Relaxed structures: Mg4Bi3

One point defect at a time was put into Mg4Bi3: Bi vacancy; Bi interstitial; C interstitial. The perfect cell has 28 atoms. Its lattice was held, and the atoms relaxed.

A neutral Bi vacancy in Mg4Bi3 (I-43d), 28-atom cell, relaxed in r2SCAN:
{"group": "P-4", "cell": {"a": 8.986, "c": 8.986}, "sites": [["Bi", "1a", 0, 0, 0], ["Bi", "2g", 0, 0.5, 0.239], ["Bi", "4h", 0.1469, 0.2626, 0.6232], ["Bi", "4h", 0.2556, 0.6247, 0.8513], ["Mg", "4h", 0.0789, 0.1688, 0.2923], ["Mg", "4h", 0.0808, 0.3315, 0.9575], ["Mg", "4h", 0.1457, 0.5918, 0.5355], ["Mg", "4h", 0.3238, 0.5843, 0.176]]}

A neutral Bi vacancy in Mg4Bi3 (I-43d), 28-atom cell, relaxed in PBEsol:
{"group": "P-4", "cell": {"a": 8.95, "c": 8.95}, "sites": [["Bi", "1a", 0, 0, 0], ["Bi", "2g", 0, 0.5, 0.2384], ["Bi", "4h", 0.1436, 0.2638, 0.6266], ["Bi", "4h", 0.2537, 0.6253, 0.8486], ["Mg", "4h", 0.0774, 0.1654, 0.2964], ["Mg", "4h", 0.0797, 0.3296, 0.9585], ["Mg", "4h", 0.1516, 0.5892, 0.5308], ["Mg", "4h", 0.3257, 0.5832, 0.1758]]}

A neutral Bi interstitial in Mg4Bi3 (I-43d), 28-atom cell, relaxed in r2SCAN:
29
Lattice="0 0 -8.9856 8.9856 0 0 0 -8.9856 0" pbc="T T T"
Bi 3.13 -3.599 -8.533
Mg 5.258 -0.842 -8.188
Bi 4.446 -6.903 -7.918
Mg 7.591 -6.184 -7.744
Mg 1.482 -7.404 -7.387
Mg 5.432 -4.401 -6.92
Bi 7.867 -8.933 -6.767
Bi 0.825 -4.503 -6.621
Mg 1.465 -1.431 -6.013
Mg 7.529 -2.667 -5.877
Bi 4.405 -2.132 -5.535
Mg 5.263 -8.176 -5.252
Mg 3.323 -5.476 -5.322
Bi 6.799 -5.541 -4.583
Bi 2.196 -7.97 -4.468
Mg 8.163 -8.265 -3.786
Mg 0.709 -5.326 -3.675
Bi 0.029 -2.242 -3.38
Mg 6.022 -2.914 -3.02
Mg 2.989 -1.447 -2.928
Bi 3.445 -4.463 -2.487
Bi 5.583 -8.922 -2.25
Mg 3.065 -7.339 -1.632
Mg 5.988 -5.929 -1.566
Bi 0.045 -6.819 -1.208
Mg 0.532 -3.83 -0.947
Mg 8.109 -0.71 -0.817
Bi 6.821 -3.322 -0.12
Bi 2.052 -0.844 -0.108

A neutral Bi interstitial in Mg4Bi3 (I-43d), 28-atom cell, relaxed in PBEsol:
29
Lattice="0 0 -8.9496 8.9496 0 0 0 -8.9496 0" pbc="T T T"
Bi 3.17 -3.6 -8.459
Mg 5.185 -0.856 -8.175
Bi 4.428 -6.87 -7.916
Mg 7.538 -6.174 -7.755
Mg 1.473 -7.342 -7.362
Bi 7.821 -8.885 -6.763
Mg 5.457 -4.412 -6.83
Bi 0.772 -4.461 -6.606
Mg 1.447 -1.442 -6.033
Mg 7.462 -2.606 -5.818
Bi 4.363 -2.128 -5.498
Mg 3.293 -5.414 -5.313
Mg 5.23 -8.12 -5.236
Bi 2.195 -7.951 -4.468
Bi 6.818 -5.532 -4.539
Mg 8.142 -8.263 -3.79
Mg 0.724 -5.298 -3.662
Bi 0.051 -2.239 -3.35
Mg 6.016 -2.905 -2.995
Mg 2.969 -1.446 -2.883
Bi 3.434 -4.424 -2.482
Bi 5.553 -8.888 -2.252
Mg 3.048 -7.287 -1.646
Mg 5.974 -5.906 -1.582
Bi 0.059 -6.826 -1.218
Mg 0.559 -3.836 -0.902
Mg 8.068 -0.719 -0.811
Bi 6.78 -3.313 -0.108
Bi 2.047 -0.832 -0.099

A neutral C interstitial in Mg4Bi3 (I-43d), 28-atom cell, relaxed in r2SCAN:
29
Lattice="0 0 -8.9856 8.9856 0 0 0 -8.9856 0" pbc="T T T"
Bi 2.275 -1.212 -8.941
Mg 5.247 -0.773 -8.354
Mg 3.393 -3.83 -7.764
Mg 1.197 -7.492 -7.634
Bi 4.015 -6.856 -7.389
Mg 6.988 -6.193 -7.214
Bi 0.646 -4.552 -6.986
Bi 7.745 -0.104 -6.892
Mg 1.204 -1.661 -6.074
Mg 7.18 -3.057 -6.037
Bi 4.21 -2.12 -5.574
Mg 5.291 -8.242 -5.007
Mg 4.203 -5.214 -4.811
Bi 6.97 -5.631 -4.383
Bi 2.222 -7.491 -4.269
Mg 8.354 -8.229 -3.971
Mg 1.549 -4.411 -4.002
C 3.57 -3.567 -3.504
Bi 8.768 -2.175 -3.387
Mg 5.764 -3.12 -3.041
Mg 2.762 -1.644 -2.893
Bi 5.804 -0.204 -2.192
Mg 6.446 -6.374 -1.671
Bi 0.587 -6.594 -1.54
Bi 3.786 -4.852 -1.451
Mg 3.355 -7.804 -1.329
Mg 8.463 -0.389 -0.883
Mg 0.631 -3.639 -0.823
Bi 6.542 -3.875 -0.028

A neutral C interstitial in Mg4Bi3 (I-43d), 28-atom cell, relaxed in PBEsol:
29
Lattice="0 0 -8.9496 8.9496 0 0 0 -8.9496 0" pbc="T T T"
Bi 2.233 -1.2 -8.883
Mg 5.211 -0.787 -8.309
Mg 3.446 -3.789 -7.719
Mg 1.182 -7.479 -7.555
Bi 4.021 -6.817 -7.395
Mg 7 -6.174 -7.232
Bi 0.669 -4.545 -6.964
Bi 7.7 -0.124 -6.822
Mg 7.121 -3.043 -6.041
Mg 1.22 -1.617 -5.985
Bi 4.206 -2.027 -5.555
Mg 5.327 -8.159 -4.984
Mg 4.239 -5.158 -4.839
Bi 2.263 -7.491 -4.32
Bi 7.043 -5.587 -4.34
Mg 1.544 -4.425 -3.998
Mg 8.356 -8.224 -3.927
C 3.56 -3.567 -3.505
Bi 8.686 -2.192 -3.374
Mg 5.72 -3.138 -3.031
Mg 2.741 -1.651 -2.87
Bi 5.777 -0.24 -2.198
Mg 6.345 -6.359 -1.614
Bi 0.565 -6.559 -1.536
Bi 3.671 -4.831 -1.459
Mg 3.321 -7.791 -1.373
Mg 0.597 -3.614 -0.83
Mg 8.396 -0.424 -0.828
Bi 6.492 -3.806 -0.044
